Relaxed surfaces of Ti5N4Mg2 (P-3m1)

Miller indices refer to the conventional cell with roughly a = 3.0 Å, c = 17.2 Å. A slab's termination, or an adsorbate's site, needn't be the most stable one. Unless it was free, the lattice is the bulk crystal's, which may come from another functional.

A (0001) slab (2 Mg, 4 N and 5 Ti atoms), relaxed in r2SCAN:
11
Lattice="3.0248 0 0 -1.5124 2.6196 0 0 0 29.1361" pbc="T T F"
Mg 0 1.746 7.354
Ti 1.512 0.873 9.829
N 0 0 10.897
Ti 0 1.746 12.141
N 1.512 0.873 13.374
Ti 0 0 14.568
N 0 1.746 15.762
Ti 1.512 0.873 16.995
N 0 0 18.239
Ti 0 1.746 19.307
Mg 1.512 0.873 21.782

A (0001) slab with Cl added as an adsorbate (1 Cl, 6 Mg, 12 N and 15 Ti atoms), relaxed in r2SCAN with the first 27 atoms held:
34
Lattice="0 5.2392 0 -4.5373 2.6196 0 0 0 29.1361" pbc="T T F"
Mg -3.025 1.746 6.104
Mg 0 1.746 6.104
Mg -1.512 4.366 6.104
Ti -1.512 0.873 8.579
Ti -3.025 3.493 8.579
Ti 0 3.493 8.579
N 0 0 9.647
N -1.512 2.62 9.647
N -3.025 5.239 9.647
Ti -3.025 1.746 10.891
Ti 0 1.746 10.891
Ti -1.512 4.366 10.891
N -1.512 0.873 12.124
N -3.025 3.493 12.124
N 0 3.493 12.124
Ti 0 0 13.318
Ti -1.512 2.62 13.318
Ti -3.025 5.239 13.318
N -3.025 1.746 14.512
N 0 1.746 14.512
N -1.512 4.366 14.512
Ti -1.512 0.873 15.745
Ti -3.025 3.493 15.745
Ti 0 3.493 15.745
N 0 0 16.989
N -1.512 2.62 16.989
N -3.025 5.239 16.989
Ti -3.025 1.746 17.984
Ti 0 1.746 18.116
Ti -1.512 4.366 18.116
Mg -1.511 0.872 20.486
Mg -3.024 3.493 20.486
Mg 0 3.492 20.486
Cl -3.023 1.745 22.297

A (0001) slab with Cl added as an adsorbate (1 Cl, 6 Mg, 12 N and 15 Ti atoms), relaxed in r2SCAN with the first 27 atoms held:
34
Lattice="0 5.2392 0 -4.5373 2.6196 0 0 0 29.1361" pbc="T T F"
Mg -3.025 1.746 6.104
Mg 0 1.746 6.104
Mg -1.512 4.366 6.104
Ti -1.512 0.873 8.579
Ti -3.025 3.493 8.579
Ti 0 3.493 8.579
N 0 0 9.647
N -1.512 2.62 9.647
N -3.025 5.239 9.647
Ti -3.025 1.746 10.891
Ti 0 1.746 10.891
Ti -1.512 4.366 10.891
N -1.512 0.873 12.124
N -3.025 3.493 12.124
N 0 3.493 12.124
Ti 0 0 13.318
Ti -1.512 2.62 13.318
Ti -3.025 5.239 13.318
N -3.025 1.746 14.512
N 0 1.746 14.512
N -1.512 4.366 14.512
Ti -1.512 0.873 15.745
Ti -3.025 3.493 15.745
Ti 0 3.493 15.745
N 0 0 16.989
N -1.512 2.62 16.989
N -3.025 5.239 16.989
Ti -3.026 1.747 18.062
Ti 0 1.745 18.062
Ti -1.512 4.366 18.062
Mg -1.482 0.856 20.483
Mg -3.055 3.475 20.483
Mg 0 3.528 20.483
Cl 0 0 22.383

A (0001) slab with OH added as an adsorbate (1 H, 6 Mg, 12 N, 1 O and 15 Ti atoms), relaxed in r2SCAN with the first 27 atoms held:
35
Lattice="0 5.2392 0 -4.5373 2.6196 0 0 0 29.1361" pbc="T T F"
Mg -3.025 1.746 6.104
Mg 0 1.746 6.104
Mg -1.512 4.366 6.104
Ti -1.512 0.873 8.579
Ti -3.025 3.493 8.579
Ti 0 3.493 8.579
N 0 0 9.647
N -1.512 2.62 9.647
N -3.025 5.239 9.647
Ti -3.025 1.746 10.891
Ti 0 1.746 10.891
Ti -1.512 4.366 10.891
N -1.512 0.873 12.124
N -3.025 3.493 12.124
N 0 3.493 12.124
Ti 0 0 13.318
Ti -1.512 2.62 13.318
Ti -3.025 5.239 13.318
N -3.025 1.746 14.512
N 0 1.746 14.512
N -1.512 4.366 14.512
Ti -1.512 0.873 15.745
Ti -3.025 3.493 15.745
Ti 0 3.493 15.745
N 0 0 16.989
N -1.512 2.62 16.989
N -3.025 5.239 16.989
Ti -3.025 1.746 17.984
Ti 0 1.746 18.119
Ti -1.512 4.366 18.119
Mg -1.53 0.884 20.547
Mg -3.025 3.471 20.547
Mg -4.518 6.123 20.547
O -3.024 1.746 21.653
H -3.024 1.746 22.612

A (0001) slab with OH added as an adsorbate (1 H, 6 Mg, 12 N, 1 O and 15 Ti atoms), relaxed in r2SCAN with the first 27 atoms held:
35
Lattice="0 5.2392 0 -4.5373 2.6196 0 0 0 29.1361" pbc="T T F"
Mg -3.025 1.746 6.104
Mg 0 1.746 6.104
Mg -1.512 4.366 6.104
Ti -1.512 0.873 8.579
Ti -3.025 3.493 8.579
Ti 0 3.493 8.579
N 0 0 9.647
N -1.512 2.62 9.647
N -3.025 5.239 9.647
Ti -3.025 1.746 10.891
Ti 0 1.746 10.891
Ti -1.512 4.366 10.891
N -1.512 0.873 12.124
N -3.025 3.493 12.124
N 0 3.493 12.124
Ti 0 0 13.318
Ti -1.512 2.62 13.318
Ti -3.025 5.239 13.318
N -3.025 1.746 14.512
N 0 1.746 14.512
N -1.512 4.366 14.512
Ti -1.512 0.873 15.745
Ti -3.025 3.493 15.745
Ti 0 3.493 15.745
N 0 0 16.989
N -1.512 2.62 16.989
N -3.025 5.239 16.989
Ti -3.026 1.747 18.06
Ti 0 1.745 18.061
Ti -1.511 4.367 18.06
Mg -3.074 3.464 20.564
Mg 0 3.551 20.563
Mg -1.463 6.083 20.564
O 0 5.237 21.747
H 0 0.006 22.708
